Relaxed structures from a DFT study of an adatom of Cl on free-standing monolayer InSe

They can include metastable forms and reference structures, such as a clean host or a free molecule. Learned potentials proposed many of the starting structures, and made any amorphous part.

A slab (ClIn72Se72, charge +1), relaxed in HSE06:
145
Lattice="24.2335 0 0 -12.1167 20.9868 0 0 0 21" pbc="T T F"
Se 0 2.506 6.671
Se -2.069 5.99 6.707
Se 2.068 5.99 6.707
Se 4.14 2.266 6.854
Se 20.093 2.265 6.854
Se 6.087 5.841 6.939
Se 18.146 5.841 6.938
Se -4.075 9.394 6.931
Se 0 9.418 6.877
Se 4.074 9.394 6.932
Se 8.107 2.322 6.983
Se 12.116 2.329 6.997
Se 16.125 2.322 6.983
Se 10.109 5.834 6.986
Se 14.124 5.834 6.986
Se 12.116 9.347 7.015
Se 8.096 9.354 6.991
Se 16.137 9.354 6.992
Se -6.09 12.877 7.021
Se -2.035 12.879 6.974
Se 2.034 12.88 6.973
Se 6.089 12.877 7.021
Se 0 16.348 7.011
Se -4.068 16.353 7.039
Se 4.067 16.353 7.039
Se -2.021 19.821 7.01
Se 2.02 19.821 7.01
Se 10.112 12.861 7.062
Se 14.121 12.861 7.062
Se -8.138 16.392 7.125
Se 8.137 16.392 7.125
Se 12.116 16.372 7.146
Se -6.079 19.823 7.062
Se 6.078 19.823 7.062
Se -10.156 19.9 7.274
Se 10.155 19.9 7.274
In 2.119 3.637 7.828
In 22.114 3.637 7.828
In 0 7.043 8.015
In 0 0.367 8.147
In -4.057 7.046 8.134
In 4.055 7.046 8.134
In 6.083 3.509 8.185
In 10.109 3.507 8.249
In 14.124 3.507 8.249
In 18.15 3.509 8.185
In 8.093 7.012 8.225
In 16.14 7.012 8.225
In -6.079 10.526 8.24
In -2.03 10.53 8.178
In 2.029 10.53 8.178
In 6.079 10.526 8.24
In 0 14.009 8.242
In 8.093 0.007 8.268
In 12.116 0.003 8.261
In 16.139 0.007 8.268
In 4.093 0.063 8.343
In 20.14 0.063 8.343
In 12.116 7.006 8.253
In 10.102 10.505 8.279
In 14.13 10.505 8.28
In -8.093 14.015 8.318
In -4.048 14.011 8.27
In 4.047 14.011 8.27
In 8.092 14.015 8.318
In 12.116 13.999 8.35
In -6.061 17.502 8.339
In -2.022 17.497 8.277
In 2.021 17.497 8.277
In 6.06 17.502 8.339
In 10.13 17.494 8.461
In 14.102 17.494 8.461
Se 0 1.62 10.549
In 2.206 3.505 10.605
In 22.027 3.505 10.605
In 0 6.95 10.817
In -4.005 6.953 10.94
In 4.004 6.953 10.94
In 6.058 3.489 10.994
In 10.096 3.5 11.049
In 14.136 3.5 11.049
In 18.175 3.489 10.994
In 8.073 6.989 11.024
In 16.16 6.989 11.024
In -2.012 10.469 10.976
In 2.011 10.469 10.976
In 6.042 10.461 11.04
In 18.191 10.461 11.04
In 0 13.974 11.042
In 4.049 0 11.143
In 20.184 0 11.143
In 12.116 6.988 11.055
In 10.091 10.471 11.08
In 14.142 10.471 11.08
In -4.028 13.971 11.07
In 4.027 13.971 11.07
In 8.058 13.951 11.117
In 16.174 13.951 11.117
In -6.046 17.474 11.136
In -2.015 17.48 11.077
In 2.015 17.48 11.077
In 6.045 17.474 11.136
In -4.026 20.981 11.068
In 0 20.984 11.062
In 4.025 20.981 11.068
In 12.116 13.948 11.153
In 10.103 17.415 11.252
In 14.13 17.415 11.251
Se -1.944 5.676 12.08
Se 1.943 5.676 12.08
Se 3.937 2.399 12.229
Se 20.296 2.399 12.229
Se 6.015 5.819 12.229
Se 18.217 5.819 12.229
Se 0 9.223 12.167
Se -3.998 9.255 12.234
Se 3.998 9.255 12.234
Se 8.05 2.344 12.29
Se 12.116 2.336 12.307
Se 16.183 2.344 12.29
Se 10.083 5.829 12.299
Se 14.15 5.829 12.299
Se 8.055 9.3 12.305
Se 12.116 9.307 12.326
Se 16.178 9.3 12.305
Se -6.025 12.773 12.33
Se -2.005 12.771 12.284
Se 2.004 12.771 12.284
Se 6.025 12.773 12.33
Se -4.016 16.296 12.348
Se 0 16.297 12.318
Se 4.015 16.296 12.348
Se -2.014 19.819 12.326
Se 2.013 19.819 12.326
Se 10.08 12.785 12.371
Se 14.153 12.785 12.371
Se -8.033 16.265 12.41
Se 8.032 16.264 12.411
Se -6.033 19.83 12.364
Se 6.032 19.83 12.364
Se 12.116 16.252 12.494
Se -9.877 19.678 12.625
Se 9.877 19.678 12.625
In 12.117 20.972 12.62
Cl 0 1.584 14.329

A slab (ClIn72Se72, net moment 1 μB), relaxed in HSE06:
145
Lattice="24.2335 0 0 -12.1167 20.9868 0 0 0 21" pbc="T T F"
Se 4.039 2.331 6.37
Se 8.077 2.334 6.358
Se 12.117 2.332 6.354
Se 16.156 2.334 6.358
Se 20.195 2.332 6.37
Se 0 2.366 6.374
Se -2.023 5.829 6.374
Se 2.023 5.829 6.374
Se 6.06 5.828 6.358
Se 10.098 5.83 6.352
Se 14.136 5.83 6.352
Se 18.174 5.828 6.358
Se -4.039 9.329 6.352
Se 0 9.326 6.358
Se 4.039 9.329 6.352
Se 8.078 9.327 6.354
Se 12.117 9.327 6.352
Se 16.156 9.327 6.354
Se -6.056 12.824 6.352
Se -2.019 12.825 6.357
Se 2.02 12.825 6.357
Se 6.057 12.824 6.352
Se 10.1 12.825 6.359
Se 14.134 12.825 6.359
Se -8.08 16.32 6.375
Se -4.04 16.324 6.358
Se 0 16.323 6.357
Se 4.041 16.324 6.358
Se 8.08 16.32 6.375
Se 12.117 16.323 6.37
Se -10.068 19.804 6.375
Se -6.057 19.824 6.374
Se -2.018 19.819 6.352
Se 2.018 19.819 6.352
Se 6.057 19.824 6.374
Se 10.068 19.804 6.374
In 0 0 7.606
In 4.049 0.005 7.63
In 8.089 0.003 7.614
In 12.117 -0.001 7.607
In 16.145 0.003 7.614
In 20.185 0.005 7.63
In 2.029 3.503 7.63
In 6.063 3.5 7.617
In 10.1 3.5 7.609
In 14.134 3.5 7.609
In 18.171 3.5 7.618
In 22.205 3.503 7.63
In 0 7 7.623
In 4.047 7.004 7.614
In 8.081 6.996 7.609
In 12.117 6.996 7.607
In 16.153 6.996 7.609
In 20.186 7.004 7.614
In -6.058 10.494 7.608
In -2.02 10.493 7.611
In 2.02 10.493 7.611
In 6.058 10.494 7.608
In 10.098 10.49 7.609
In 14.136 10.49 7.609
In -4.039 13.991 7.611
In 0 13.991 7.61
In 4.039 13.99 7.611
In 8.075 13.98 7.614
In 12.117 13.986 7.618
In 16.159 13.98 7.614
In -6.054 17.486 7.623
In -2.019 17.489 7.611
In 2.019 17.489 7.611
In 6.054 17.486 7.623
In 10.097 17.478 7.63
In 14.137 17.478 7.63
In 4.047 0.032 10.426
In 8.09 0.001 10.411
In 12.117 -0.001 10.407
In 16.144 0.001 10.411
In 20.186 0.032 10.426
In 2.052 3.489 10.426
In 6.071 3.505 10.418
In 10.101 3.5 10.408
In 14.132 3.5 10.408
In 18.163 3.505 10.418
In 22.182 3.489 10.426
In -4.046 7.005 10.411
In 0 6.995 10.42
In 4.046 7.005 10.411
In 8.082 6.997 10.408
In 12.117 6.996 10.406
In 16.151 6.997 10.408
In -6.058 10.494 10.407
In -2.019 10.494 10.411
In 2.02 10.493 10.411
In 6.058 10.494 10.407
In 10.098 10.489 10.408
In 14.136 10.489 10.408
In -8.072 13.98 10.411
In -4.039 13.991 10.411
In 0 13.991 10.409
In 4.039 13.991 10.411
In 8.073 13.98 10.411
In 12.117 13.977 10.418
In -6.058 17.489 10.42
In -2.019 17.489 10.41
In 2.019 17.489 10.411
In 6.058 17.489 10.42
In 10.121 17.466 10.426
In 14.113 17.466 10.427
Se 4.058 2.343 11.699
Se 8.087 2.333 11.666
Se 12.117 2.331 11.661
Se 16.147 2.333 11.666
Se 20.176 2.343 11.699
Se -2.032 5.839 11.66
Se 2.032 5.839 11.66
Se 6.064 5.836 11.666
Se 10.1 5.831 11.662
Se 14.134 5.831 11.662
Se 18.169 5.836 11.666
Se -4.041 9.333 11.666
Se 0 9.33 11.666
Se 4.041 9.333 11.666
Se 8.077 9.328 11.661
Se 12.117 9.325 11.662
Se 16.156 9.328 11.661
Se -6.054 12.82 11.666
Se -2.019 12.826 11.663
Se 2.019 12.826 11.663
Se 6.054 12.82 11.666
Se 10.094 12.817 11.666
Se 14.139 12.817 11.666
Se -8.076 16.307 11.66
Se -4.036 16.321 11.666
Se 0 16.322 11.662
Se 4.036 16.321 11.666
Se 8.076 16.307 11.66
Se 12.117 16.301 11.699
Se -6.044 19.827 11.66
Se -2.013 19.819 11.666
Se 2.013 19.819 11.666
Se 6.044 19.827 11.66
Se 0 2.564 11.818
Se -9.896 19.705 11.819
Se 9.896 19.705 11.818
In 0 0 12.291
Cl 0.001 0 14.648

A slab (ClIn72Se72, net moment 1 μB), relaxed in HSE06:
145
Lattice="24.2335 0 0 -12.1167 20.9868 0 0 0 21" pbc="T T F"
Se -2.04 5.915 6.402
Se 2.039 5.914 6.402
Se 4.089 2.303 6.476
Se 8.093 2.336 6.543
Se 16.14 2.336 6.544
Se 20.144 2.303 6.476
Se 0 2.38 6.505
Se 6.065 5.837 6.538
Se 10.101 5.838 6.548
Se 14.131 5.838 6.548
Se 18.168 5.837 6.538
Se -4.055 9.36 6.527
Se 0 9.371 6.51
Se 4.054 9.359 6.527
Se -2.025 12.853 6.542
Se 2.024 12.853 6.542
Se 12.116 2.336 6.554
Se 8.085 9.343 6.551
Se 12.116 9.339 6.56
Se 16.148 9.343 6.551
Se -6.067 12.847 6.559
Se 6.066 12.847 6.559
Se 10.104 12.842 6.574
Se 14.129 12.842 6.574
Se -8.094 16.342 6.603
Se -4.046 16.338 6.564
Se 0 16.339 6.56
Se 4.045 16.338 6.564
Se 8.093 16.342 6.603
Se 12.116 16.35 6.617
Se -10.087 19.835 6.58
Se -6.062 19.83 6.592
Se -2.017 19.825 6.555
Se 2.017 19.825 6.555
Se 6.061 19.83 6.593
Se 10.086 19.835 6.579
In 2.074 3.576 7.622
In 22.159 3.576 7.622
In -0.001 7.007 7.697
In 4.026 0.016 7.824
In 8.089 0.012 7.813
In 12.116 0.005 7.811
In 16.144 0.012 7.813
In 20.206 0.016 7.824
In 6.06 3.495 7.776
In 10.101 3.507 7.805
In 14.132 3.507 7.805
In 18.173 3.495 7.776
In -4.031 7.017 7.757
In 4.03 7.017 7.757
In 8.081 7.006 7.796
In 12.116 7.004 7.807
In 16.151 7.006 7.796
In -6.066 10.511 7.802
In -2.026 10.515 7.776
In 2.025 10.515 7.776
In 6.066 10.511 7.802
In 10.099 10.504 7.816
In 14.133 10.504 7.816
In -8.083 13.999 7.831
In -4.043 14.005 7.813
In 0 14.004 7.803
In 4.042 14.005 7.813
In 8.082 13.999 7.831
In 12.116 14.005 7.841
In -6.057 17.496 7.838
In -2.022 17.498 7.816
In 2.021 17.498 7.817
In 6.057 17.496 7.838
In -0.001 0.067 7.898
In -10.1 17.532 7.858
In 10.1 17.532 7.858
In 2.162 3.555 10.409
In 22.071 3.555 10.409
In 0 6.974 10.504
In 4.006 0.02 10.634
In 8.085 0.006 10.609
In 12.116 0.002 10.61
In 16.148 0.006 10.609
In 20.227 0.02 10.633
In 6.064 3.494 10.58
In 10.098 3.505 10.604
In 14.135 3.505 10.604
In 18.169 3.494 10.58
In -4.016 6.987 10.562
In 4.015 6.986 10.562
In 8.076 7 10.594
In 12.116 6.998 10.607
In 16.157 7 10.594
In -6.054 10.488 10.601
In -2.019 10.493 10.574
In 2.018 10.493 10.574
In 6.053 10.488 10.601
In 10.095 10.492 10.616
In 14.138 10.492 10.616
In -8.072 13.98 10.627
In -4.037 13.993 10.613
In 0 13.991 10.602
In 4.036 13.993 10.613
In 8.071 13.98 10.627
In 12.116 13.977 10.64
In -6.059 17.49 10.634
In -2.021 17.492 10.616
In 2.02 17.492 10.617
In 6.058 17.49 10.634
Se 0 1.978 10.664
In 10.118 17.487 10.659
In 14.115 17.487 10.659
Se 4.012 2.369 11.848
Se 20.22 2.368 11.848
Se -1.985 5.789 11.797
Se 1.984 5.789 11.797
Se 6.038 5.831 11.82
Se 18.194 5.831 11.82
Se -4.024 9.307 11.831
Se 0 9.289 11.793
Se 4.023 9.307 11.831
Se 8.073 2.343 11.856
Se 12.116 2.339 11.859
Se 16.16 2.343 11.856
Se 10.091 5.836 11.857
Se 14.141 5.836 11.857
Se 8.069 9.323 11.859
Se 12.116 9.325 11.867
Se 16.163 9.323 11.859
Se -6.046 12.811 11.869
Se -2.014 12.812 11.851
Se 2.014 12.812 11.851
Se 6.045 12.811 11.869
Se 10.091 12.814 11.884
Se 14.142 12.814 11.884
Se -8.072 16.306 11.879
Se -4.033 16.321 11.877
Se 0 16.32 11.863
Se 4.032 16.321 11.877
Se 8.072 16.306 11.879
Se 12.116 16.303 11.918
Se -6.056 19.841 11.856
Se -2.017 19.826 11.869
Se 2.017 19.826 11.869
Se 6.056 19.841 11.856
Se -9.89 19.693 12.114
Se 9.889 19.693 12.114
In 0 0.042 12.394
Cl 0.001 0.839 14.598

A slab (ClIn72Se72, charge -1), relaxed in HSE06:
145
Lattice="24.2335 0 0 -12.1167 20.9868 0 0 0 21" pbc="T T F"
Se 0 2.248 6.438
Se 4.031 2.333 6.416
Se 8.073 2.34 6.398
Se 12.117 2.338 6.397
Se 16.161 2.34 6.398
Se 20.203 2.333 6.416
Se -2.02 5.826 6.409
Se 2.02 5.826 6.409
Se 6.059 5.829 6.398
Se 10.097 5.835 6.396
Se 14.136 5.835 6.396
Se 18.175 5.829 6.398
Se -4.039 9.332 6.392
Se 0 9.332 6.393
Se 4.039 9.332 6.392
Se 8.079 9.332 6.397
Se 12.117 9.333 6.396
Se 16.155 9.332 6.397
Se -6.059 12.831 6.392
Se -2.02 12.83 6.395
Se 2.02 12.83 6.395
Se 6.059 12.831 6.392
Se 10.103 12.833 6.399
Se 14.131 12.833 6.399
Se -8.085 16.331 6.409
Se -4.039 16.328 6.393
Se 0 16.329 6.395
Se 4.039 16.328 6.393
Se 8.085 16.331 6.409
Se 12.117 16.337 6.416
Se -6.064 19.83 6.409
Se -2.02 19.826 6.392
Se 2.02 19.826 6.392
Se 6.064 19.83 6.409
Se -10.173 19.87 6.435
Se 10.173 19.87 6.435
In 8.07 0.005 7.648
In 12.117 0.002 7.645
In 16.163 0.005 7.648
In -1.956 3.459 7.632
In 1.956 3.459 7.632
In 10.092 3.5 7.648
In 14.142 3.5 7.648
In -4.034 6.994 7.648
In 4.035 6.994 7.648
In 8.073 6.998 7.649
In 12.117 7.001 7.649
In 16.161 6.998 7.649
In -6.055 10.5 7.645
In -2.019 10.494 7.646
In 2.019 10.494 7.646
In 6.055 10.5 7.645
In 10.098 10.505 7.649
In 14.136 10.505 7.649
In -8.081 14.003 7.648
In -4.042 13.999 7.646
In 0 13.996 7.646
In 4.042 13.999 7.646
In 8.081 14.003 7.648
In -2.023 17.496 7.646
In 2.023 17.496 7.646
In -10.103 17.571 7.63
In 10.103 17.571 7.63
In -8.146 20.959 7.629
In 8.147 20.959 7.629
In 6.041 3.493 7.656
In 18.193 3.493 7.656
In 0 6.994 7.65
In 12.117 14.017 7.657
In -6.064 17.498 7.651
In 6.065 17.498 7.651
In 0 0.005 8.28
In 4.015 0.02 10.432
In 8.079 0.004 10.443
In 12.117 0.002 10.443
In 16.155 0.004 10.443
In 20.219 0.02 10.432
In 2.019 3.474 10.435
In 10.094 3.501 10.447
In 14.14 3.501 10.447
In 22.215 3.474 10.435
In -4.038 7.002 10.443
In 0 6.993 10.448
In 4.038 7.002 10.443
In 8.074 6.999 10.447
In 12.117 7.001 10.447
In 16.16 6.999 10.447
In -6.055 10.501 10.444
In -2.018 10.495 10.446
In 2.018 10.495 10.446
In 6.055 10.501 10.444
In 10.098 10.503 10.448
In 14.136 10.503 10.448
In -8.076 13.997 10.444
In -4.041 14 10.446
In 0 13.996 10.445
In 4.041 14 10.446
In 8.076 13.997 10.444
In -6.065 17.499 10.448
In -2.023 17.495 10.446
In 2.023 17.495 10.446
In 6.066 17.499 10.448
In 10.122 17.509 10.433
In 14.112 17.509 10.433
In 6.052 3.499 10.454
In 18.182 3.499 10.454
In 12.117 14.006 10.456
Se 4.041 2.337 11.717
Se 8.081 2.337 11.703
Se 12.117 2.336 11.696
Se 16.153 2.337 11.703
Se 20.193 2.337 11.717
Se -2.029 5.837 11.686
Se 2.03 5.837 11.686
Se 6.059 5.837 11.703
Se 10.098 5.835 11.699
Se 14.136 5.835 11.699
Se 18.174 5.837 11.703
Se -4.04 9.336 11.7
Se 0 9.333 11.7
Se 4.04 9.336 11.7
Se 8.077 9.333 11.696
Se 12.117 9.332 11.7
Se 16.157 9.333 11.696
Se -6.055 12.827 11.7
Se -2.019 12.83 11.696
Se 2.02 12.83 11.696
Se 6.056 12.827 11.7
Se 10.096 12.829 11.704
Se 14.138 12.829 11.704
Se -8.081 16.319 11.686
Se -4.038 16.328 11.7
Se 0 16.328 11.696
Se 4.038 16.328 11.7
Se 8.082 16.319 11.686
Se 12.117 16.329 11.717
Se -6.052 19.835 11.685
Se -2.015 19.825 11.7
Se 2.016 19.825 11.7
Se 6.052 19.835 11.686
Se 0 2.598 11.911
Se -9.871 19.696 11.907
Se 9.871 19.696 11.907
In 0 0.004 12.217
Cl 0 0.003 14.608

A slab (ClIn72Se72, charge +1), relaxed in r2SCAN+rVV10:
145
Lattice="24.0428 0 0 -12.0214 20.8217 0 0 0 21" pbc="T T F"
Se 0 2.503 6.756
Se -2.055 5.954 6.809
Se 2.054 5.954 6.81
Se 4.105 2.245 6.964
Se 19.937 2.245 6.964
Se -4.045 9.323 7.047
Se 0 9.349 6.991
Se 4.044 9.323 7.047
Se 8.043 2.304 7.098
Se 12.021 2.311 7.115
Se 15.999 2.304 7.098
Se 6.035 5.793 7.059
Se 10.028 5.787 7.104
Se 14.014 5.787 7.104
Se 18.007 5.793 7.059
Se 8.032 9.279 7.11
Se 12.021 9.271 7.135
Se 16.01 9.279 7.11
Se -6.043 12.775 7.138
Se -2.02 12.78 7.087
Se 2.019 12.78 7.087
Se 6.042 12.775 7.138
Se 0 16.22 7.125
Se -2.005 19.664 7.123
Se 2.004 19.664 7.123
Se 10.033 12.757 7.182
Se 14.009 12.757 7.181
Se -4.036 16.223 7.152
Se 4.035 16.223 7.152
Se -8.074 16.261 7.244
Se 8.074 16.261 7.244
Se -6.03 19.665 7.177
Se 6.029 19.665 7.176
Se 12.021 16.239 7.262
Se -10.06 19.727 7.355
Se 10.06 19.727 7.353
In 2.099 3.617 7.958
In 21.942 3.617 7.957
In 0 6.986 8.142
In -0.001 0.355 8.214
In 6.03 3.476 8.323
In 18.012 3.476 8.322
In -4.018 6.992 8.271
In 4.017 6.992 8.272
In -2.014 10.448 8.314
In 2.013 10.448 8.314
In 8.031 0.007 8.403
In 12.021 0.002 8.397
In 16.012 0.007 8.402
In 10.027 3.479 8.388
In 14.015 3.479 8.388
In 12.021 6.948 8.394
In 8.027 6.955 8.365
In 16.015 6.955 8.364
In 6.031 10.443 8.381
In 10.022 10.419 8.421
In 14.02 10.419 8.42
In 18.011 10.443 8.381
In -4.015 13.9 8.408
In 0 13.898 8.378
In 4.014 13.9 8.408
In -2.007 17.358 8.412
In 2.006 17.358 8.412
In 4.058 0.063 8.472
In 19.985 0.062 8.471
In -8.029 13.903 8.458
In 8.028 13.903 8.458
In 12.021 13.887 8.491
In -6.011 17.363 8.475
In 6.01 17.364 8.475
In 10.052 17.36 8.595
In 13.99 17.359 8.595
Se -0.001 1.584 10.608
In 2.173 3.475 10.724
In 21.869 3.475 10.723
In 0 6.897 10.931
In 5.997 3.451 11.118
In 18.045 3.451 11.117
In -3.963 6.891 11.063
In 3.962 6.891 11.064
In 8.007 6.929 11.149
In 16.035 6.929 11.149
In -1.997 10.388 11.097
In 1.996 10.388 11.097
In 10.013 3.469 11.174
In 14.029 3.469 11.174
In 12.021 6.928 11.181
In 5.993 10.374 11.166
In 10.011 10.385 11.207
In 14.031 10.385 11.207
In 18.049 10.374 11.166
In 7.995 13.838 11.242
In 16.047 13.838 11.242
In -3.997 13.861 11.193
In 0 13.864 11.163
In 3.996 13.861 11.193
In -2 17.341 11.198
In 2 17.341 11.198
In -3.995 20.813 11.187
In 0 20.816 11.183
In 3.995 20.813 11.186
In 12.021 13.839 11.28
In -5.999 17.336 11.257
In 5.999 17.336 11.257
In -8.015 20.815 11.26
In 8.014 20.815 11.259
In 10.029 17.286 11.374
In 14.013 17.286 11.374
Se -1.916 5.622 12.225
Se 1.916 5.622 12.225
Se 0 9.149 12.307
Se 7.98 2.321 12.435
Se 16.062 2.321 12.435
Se 3.884 2.373 12.369
Se 20.158 2.373 12.368
Se 5.962 5.767 12.37
Se 10.001 5.779 12.446
Se 14.041 5.779 12.446
Se 18.08 5.767 12.37
Se -3.963 9.176 12.378
Se 3.962 9.176 12.378
Se -1.988 12.669 12.429
Se 1.988 12.669 12.429
Se 12.021 2.314 12.45
Se 7.99 9.222 12.453
Se 12.021 9.23 12.474
Se 16.052 9.222 12.453
Se -5.977 12.669 12.476
Se 5.976 12.669 12.476
Se 10 12.682 12.518
Se 14.042 12.682 12.518
Se -3.985 16.168 12.493
Se 0 16.168 12.461
Se 3.984 16.168 12.492
Se -5.989 19.675 12.503
Se -1.999 19.662 12.469
Se 1.999 19.662 12.469
Se 5.989 19.675 12.502
Se -7.973 16.138 12.551
Se 7.972 16.138 12.551
Se 12.021 16.126 12.641
In 0 0.01 12.709
Se -9.799 19.527 12.78
Se 9.798 19.527 12.78
Cl 0 1.792 14.244

A slab (ClIn72Se72, charge +1), relaxed in rev-vdW-DF2:
145
Lattice="24.2958 0 0 -12.1479 21.0408 0 0 0 21" pbc="T T F"
Se 0 2.518 6.725
Se -2.077 6.018 6.802
Se 2.077 6.018 6.802
Se 4.155 2.265 6.955
Se 20.141 2.265 6.956
Se 6.102 5.855 7.049
Se 18.194 5.855 7.049
Se -4.087 9.421 7.043
Se 0 9.449 6.985
Se 4.087 9.421 7.043
Se 8.13 2.328 7.093
Se 12.148 2.334 7.113
Se 16.166 2.328 7.093
Se 10.135 5.848 7.1
Se 14.161 5.848 7.1
Se 8.117 9.378 7.106
Se 12.148 9.369 7.131
Se 16.179 9.378 7.106
Se -6.105 12.91 7.136
Se -2.04 12.914 7.087
Se 2.04 12.914 7.087
Se 6.105 12.91 7.136
Se 0 16.39 7.127
Se -2.025 19.87 7.124
Se 2.025 19.87 7.124
Se 10.138 12.891 7.177
Se 14.157 12.891 7.177
Se -8.158 16.432 7.241
Se -4.076 16.393 7.151
Se 4.077 16.393 7.151
Se 8.158 16.432 7.242
Se -6.093 19.871 7.174
Se 6.093 19.871 7.175
Se 12.148 16.41 7.26
Se -10.161 19.93 7.328
Se 10.161 19.93 7.328
In 2.118 3.648 7.941
In 22.178 3.648 7.941
In 0 0.346 8.205
In 0 7.062 8.15
In 6.097 3.516 8.329
In 18.199 3.516 8.329
In -4.064 7.064 8.28
In 4.064 7.064 8.28
In -2.035 10.557 8.326
In 2.035 10.557 8.326
In 8.114 0.008 8.415
In 12.148 0.002 8.412
In 16.181 0.008 8.415
In 10.134 3.515 8.399
In 14.162 3.515 8.399
In 8.112 7.028 8.374
In 12.148 7.021 8.405
In 16.183 7.028 8.374
In 10.128 10.529 8.432
In 14.168 10.529 8.432
In -6.095 10.553 8.392
In 6.095 10.553 8.392
In -4.057 14.046 8.422
In 0 14.044 8.394
In 4.057 14.046 8.422
In -2.027 17.541 8.428
In 2.027 17.541 8.428
In 4.094 0.058 8.48
In 20.202 0.058 8.48
In 8.113 14.048 8.47
In 12.148 14.032 8.501
In 16.182 14.048 8.47
In -6.074 17.545 8.487
In 6.074 17.545 8.487
In 10.158 17.547 8.604
In 14.138 17.547 8.604
Se 0 1.592 10.615
In 2.2 3.509 10.732
In 22.096 3.509 10.733
In 0 6.969 10.96
In 6.065 3.49 11.145
In 18.231 3.49 11.146
In -4.007 6.963 11.093
In 4.007 6.963 11.093
In -2.017 10.496 11.131
In 2.017 10.496 11.131
In 10.12 3.506 11.207
In 14.176 3.506 11.207
In 8.092 7.002 11.18
In 12.148 7.002 11.213
In 16.204 7.002 11.181
In 6.057 10.484 11.199
In 10.117 10.495 11.24
In 14.179 10.495 11.24
In 18.239 10.484 11.199
In -4.039 14.007 11.23
In 0 14.009 11.201
In 4.039 14.007 11.23
In -2.021 17.524 11.236
In 2.021 17.524 11.236
In -4.038 21.034 11.221
In 0 21.036 11.22
In 4.038 21.034 11.221
In 8.081 13.984 11.275
In 12.148 13.983 11.311
In 16.214 13.984 11.275
In -6.061 17.518 11.291
In 6.061 17.518 11.291
In -8.102 21.035 11.29
In 8.102 21.035 11.291
In 10.135 17.474 11.406
In 14.161 17.474 11.405
Se -1.937 5.678 12.259
Se 1.937 5.678 12.259
Se 3.927 2.403 12.404
Se 20.368 2.403 12.404
Se 6.026 5.828 12.415
Se 18.269 5.828 12.416
Se 0 9.242 12.354
Se -4.005 9.272 12.424
Se 4.005 9.272 12.424
Se 8.064 2.348 12.481
Se 12.148 2.34 12.5
Se 16.231 2.348 12.482
Se 10.107 5.841 12.492
Se 14.189 5.841 12.492
Se 8.075 9.319 12.499
Se 12.148 9.328 12.522
Se 16.221 9.319 12.5
Se -6.041 12.803 12.525
Se -2.01 12.801 12.478
Se 2.01 12.801 12.478
Se 6.041 12.803 12.525
Se -4.027 16.338 12.544
Se 0 16.338 12.513
Se 4.027 16.338 12.544
Se -6.055 19.883 12.548
Se -2.021 19.87 12.52
Se 2.021 19.87 12.52
Se 6.055 19.883 12.548
Se 10.107 12.815 12.566
Se 14.189 12.815 12.566
Se -8.059 16.31 12.597
Se 8.059 16.31 12.597
In 0 0 12.732
Se 12.148 16.297 12.682
Se -9.895 19.73 12.839
Se 9.896 19.731 12.84
Cl 0.001 1.806 14.275
